Relaxed crystal structures

MoS2 (P-3m1), relaxed in r2SCAN+rVV10:
{"group": "P-3m1", "cell": {"a": 3.22, "c": 5.967}, "sites": [["Mo", "1a", 0, 0, 0], ["S", "2d", "1/3", "2/3", 0.2591]]}
